Relaxed structures: Pd(001) on ZnWO4(010) (wolframite structure)

The metal film is strained to fit the substrate, and the learned potential PET-MAD placed it. DFT then relaxed the substrate's upper half and the film's two nearest planes, with the rest of the film rigid.

The interface (64 O, 48 Pd, 16 W and 16 Zn atoms), relaxed in r2SCAN+rVV10:
144
Lattice="-9.8025 0 0 -4.8252 -9.3138 0 0 0 29.0306" pbc="T T F"
O -11.843 -8.113 5.503
O -6.941 -8.113 5.503
O -10.082 -5.847 5.5
O -5.181 -5.847 5.5
O -6.979 -3.456 5.503
O -2.078 -3.456 5.503
O -10.12 -1.19 5.5
O -5.219 -1.19 5.5
Zn -13.393 -9.308 6.032
Zn -8.492 -9.308 6.032
Zn -8.53 -4.651 6.032
Zn -3.629 -4.651 6.032
W -10.963 -6.977 6.558
W -6.062 -6.977 6.558
W -11.001 -2.32 6.558
W -6.1 -2.32 6.558
O -9.455 -8.014 7.081
O -4.554 -8.014 7.081
O -12.474 -5.949 7.081
O -7.573 -5.949 7.081
O -9.493 -3.357 7.081
O -4.592 -3.357 7.081
O -7.611 -1.292 7.081
O -2.709 -1.292 7.081
O -11.886 -7.998 8.256
O -6.985 -7.998 8.256
O -10.05 -5.97 8.253
O -5.149 -5.97 8.253
O -7.023 -3.341 8.256
O -2.121 -3.341 8.256
O -10.088 -1.313 8.253
O -5.187 -1.313 8.253
W -13.419 -6.988 8.725
W -8.517 -6.988 8.725
W -8.555 -2.331 8.725
W -3.654 -2.331 8.725
Zn -10.989 -4.659 9.477
Zn -6.088 -4.659 9.477
Zn -6.126 -0.002 9.477
Zn -1.224 -0.002 9.477
O -9.261 -8.18 9.826
O -4.36 -8.18 9.826
O -12.68 -5.79 9.826
O -7.779 -5.79 9.826
O -9.299 -3.523 9.826
O -4.398 -3.523 9.826
O -7.817 -1.134 9.826
O -2.916 -1.134 9.826
O -11.718 -8.176 11.214
O -6.809 -8.171 11.217
O -10.237 -5.79 11.211
O -5.328 -5.786 11.221
O -6.844 -3.522 11.218
O -1.949 -3.52 11.22
O -10.269 -1.137 11.21
O -5.364 -1.139 11.215
Zn -8.502 -9.311 11.54
Zn -8.541 -4.655 11.529
Zn -3.639 -4.651 11.543
Zn -8.58 0.001 11.547
W -10.973 -6.984 12.322
W -6.078 -6.976 12.328
W -11.004 -2.328 12.326
W -6.106 -2.328 12.327
O -9.43 -7.993 12.762
O -4.53 -7.99 12.768
O -12.523 -5.965 12.773
O -7.627 -5.968 12.754
O -9.455 -3.342 12.758
O -4.557 -3.338 12.778
O -7.65 -1.318 12.765
O -2.746 -1.308 12.766
O -11.88 -8.013 13.963
O -6.973 -7.991 13.979
O -10.084 -5.946 13.971
O -5.162 -5.929 13.99
O -7.006 -3.368 13.987
O -2.114 -3.365 13.98
O -10.1 -1.301 13.96
O -5.2 -1.289 13.969
W -8.53 -6.958 14.409
W -3.622 -6.968 14.394
W -8.556 -2.353 14.405
W -3.65 -2.319 14.4
Zn -6.038 -9.305 15.139
Zn -10.954 -9.305 15.165
Zn -10.998 -4.668 15.251
Zn -6.081 -4.649 15.293
O -9.306 -8.127 15.526
O -4.42 -8.143 15.491
O -7.764 -5.783 15.498
O -9.384 -3.478 15.514
O -7.77 -1.172 15.506
O -2.846 -1.161 15.509
O -12.611 -5.854 15.559
O -4.44 -3.454 15.554
Pd -2.176 -0.787 17.546
Pd -4.732 -8.521 17.596
Pd -8.335 -7.815 17.635
Pd -11.946 -6.976 17.607
Pd -5.915 -6.161 17.607
Pd -9.626 -5.49 17.607
Pd -3.495 -4.673 17.582
Pd -7.157 -3.851 17.643
Pd -10.879 -3.182 17.566
Pd -4.861 -2.376 17.607
Pd -8.4 -1.51 17.644
Pd -5.99 -0.016 17.73
Pd -4.078 -6.592 19.546
Pd -9.026 -3.501 19.548
Pd -2.881 -2.737 19.517
Pd -10.26 -1.173 19.546
Pd -4.095 -0.423 19.548
Pd -12.674 -8.915 19.574
Pd -6.522 -8.155 19.557
Pd -10.197 -7.389 19.578
Pd -7.765 -5.827 19.552
Pd -11.449 -5.057 19.557
Pd -5.314 -4.274 19.57
Pd -6.574 -1.945 19.598
Pd -4.679 -8.545 21.478
Pd -8.361 -7.769 21.478
Pd -12.044 -6.993 21.478
Pd -5.923 -6.216 21.478
Pd -9.606 -5.44 21.478
Pd -3.485 -4.664 21.478
Pd -7.168 -3.888 21.478
Pd -10.85 -3.112 21.478
Pd -4.73 -2.336 21.478
Pd -8.412 -1.56 21.478
Pd -2.292 -0.783 21.478
Pd -5.974 -0.007 21.478
Pd -12.64 -8.933 23.424
Pd -6.52 -8.157 23.424
Pd -10.203 -7.381 23.424
Pd -4.082 -6.605 23.424
Pd -7.765 -5.828 23.424
Pd -11.447 -5.052 23.424
Pd -5.327 -4.276 23.424
Pd -9.009 -3.5 23.424
Pd -2.889 -2.724 23.424
Pd -6.571 -1.948 23.424
Pd -10.253 -1.172 23.424
Pd -4.133 -0.395 23.424

The substrate's slab alone (64 O, 16 W and 16 Zn atoms), relaxed in r2SCAN+rVV10:
96
Lattice="-9.8025 0 0 -4.8252 -9.3138 0 0 0 29.0306" pbc="T T F"
O -11.843 -8.113 5.503
O -6.941 -8.113 5.503
O -10.082 -5.847 5.5
O -5.181 -5.847 5.5
O -6.979 -3.456 5.503
O -2.078 -3.456 5.503
O -10.12 -1.19 5.5
O -5.219 -1.19 5.5
Zn -13.393 -9.308 6.032
Zn -8.492 -9.308 6.032
Zn -8.53 -4.651 6.032
Zn -3.629 -4.651 6.032
W -10.963 -6.977 6.558
W -6.062 -6.977 6.558
W -11.001 -2.32 6.558
W -6.1 -2.32 6.558
O -9.455 -8.014 7.081
O -4.554 -8.014 7.081
O -12.474 -5.949 7.081
O -7.573 -5.949 7.081
O -9.493 -3.357 7.081
O -4.592 -3.357 7.081
O -7.611 -1.292 7.081
O -2.709 -1.292 7.081
O -11.886 -7.998 8.256
O -6.985 -7.998 8.256
O -10.05 -5.97 8.253
O -5.149 -5.97 8.253
O -7.023 -3.341 8.256
O -2.121 -3.341 8.256
O -10.088 -1.313 8.253
O -5.187 -1.313 8.253
W -13.419 -6.988 8.725
W -8.517 -6.988 8.725
W -8.555 -2.331 8.725
W -3.654 -2.331 8.725
Zn -10.989 -4.659 9.477
Zn -6.088 -4.659 9.477
Zn -6.126 -0.002 9.477
Zn -1.224 -0.002 9.477
O -9.261 -8.18 9.826
O -4.36 -8.18 9.826
O -12.68 -5.79 9.826
O -7.779 -5.79 9.826
O -9.299 -3.523 9.826
O -4.398 -3.523 9.826
O -7.817 -1.134 9.826
O -2.916 -1.134 9.826
O -11.712 -8.18 11.219
O -6.811 -8.18 11.219
O -10.23 -5.79 11.219
O -5.328 -5.79 11.219
O -6.849 -3.523 11.219
O -1.948 -3.523 11.219
O -10.268 -1.134 11.219
O -5.366 -1.134 11.219
Zn -8.539 -4.657 11.568
Zn -3.637 -4.657 11.568
Zn -8.577 -0.001 11.568
Zn -3.675 -0.001 11.568
W -10.971 -6.985 12.32
W -6.07 -6.985 12.32
W -6.108 -2.328 12.32
W -1.206 -2.328 12.32
O -9.437 -8.001 12.79
O -4.536 -8.001 12.79
O -12.504 -5.973 12.789
O -7.603 -5.973 12.789
O -9.475 -3.344 12.79
O -4.574 -3.344 12.79
O -7.64 -1.316 12.789
O -2.739 -1.316 12.789
O -11.914 -8.02 13.963
O -7.013 -8.02 13.963
O -10.03 -5.957 13.963
O -5.129 -5.957 13.963
O -7.051 -3.364 13.963
O -2.149 -3.364 13.963
O -10.069 -1.3 13.963
O -5.167 -1.3 13.963
W -8.522 -6.99 14.486
W -3.621 -6.99 14.486
W -8.56 -2.333 14.486
W -3.659 -2.333 14.486
Zn -10.992 -4.661 15.011
Zn -6.091 -4.661 15.011
Zn -6.129 -0.004 15.011
Zn -1.228 -0.004 15.011
O -9.402 -8.122 15.541
O -4.501 -8.122 15.541
O -12.543 -5.856 15.54
O -7.642 -5.856 15.54
O -9.44 -3.465 15.541
O -4.539 -3.465 15.541
O -7.68 -1.2 15.54
O -2.779 -1.2 15.54

The strained film alone (48 Pd atoms), relaxed in r2SCAN+rVV10:
48
Lattice="-9.8025 0 0 -4.8252 -9.3138 0 0 0 29.0306" pbc="T T F"
Pd -10.537 -8.891 17.897
Pd -4.417 -8.115 17.897
Pd -8.099 -7.339 17.897
Pd -11.781 -6.562 17.897
Pd -5.661 -5.786 17.897
Pd -9.343 -5.01 17.897
Pd -3.223 -4.234 17.897
Pd -6.905 -3.458 17.897
Pd -10.588 -2.682 17.897
Pd -4.467 -1.906 17.897
Pd -8.15 -1.129 17.897
Pd -2.03 -0.353 17.897
Pd -8.695 -9.279 19.812
Pd -12.378 -8.502 19.812
Pd -6.257 -7.726 19.812
Pd -9.94 -6.95 19.812
Pd -3.819 -6.174 19.812
Pd -7.502 -5.398 19.812
Pd -11.184 -4.622 19.812
Pd -5.064 -3.846 19.812
Pd -8.746 -3.069 19.812
Pd -2.626 -2.293 19.812
Pd -6.308 -1.517 19.812
Pd -9.99 -0.741 19.812
Pd -10.535 -8.889 21.731
Pd -4.415 -8.113 21.731
Pd -8.097 -7.337 21.731
Pd -11.78 -6.561 21.731
Pd -5.659 -5.785 21.731
Pd -9.342 -5.009 21.731
Pd -3.221 -4.232 21.731
Pd -6.904 -3.456 21.731
Pd -10.586 -2.68 21.731
Pd -4.466 -1.904 21.731
Pd -8.148 -1.128 21.731
Pd -2.028 -0.352 21.731
Pd -8.694 -9.277 23.677
Pd -12.376 -8.501 23.677
Pd -6.256 -7.725 23.677
Pd -9.938 -6.949 23.677
Pd -3.818 -6.173 23.677
Pd -7.5 -5.397 23.677
Pd -11.183 -4.62 23.677
Pd -5.062 -3.844 23.677
Pd -8.745 -3.068 23.677
Pd -2.625 -2.292 23.677
Pd -6.307 -1.516 23.677
Pd -9.989 -0.74 23.677
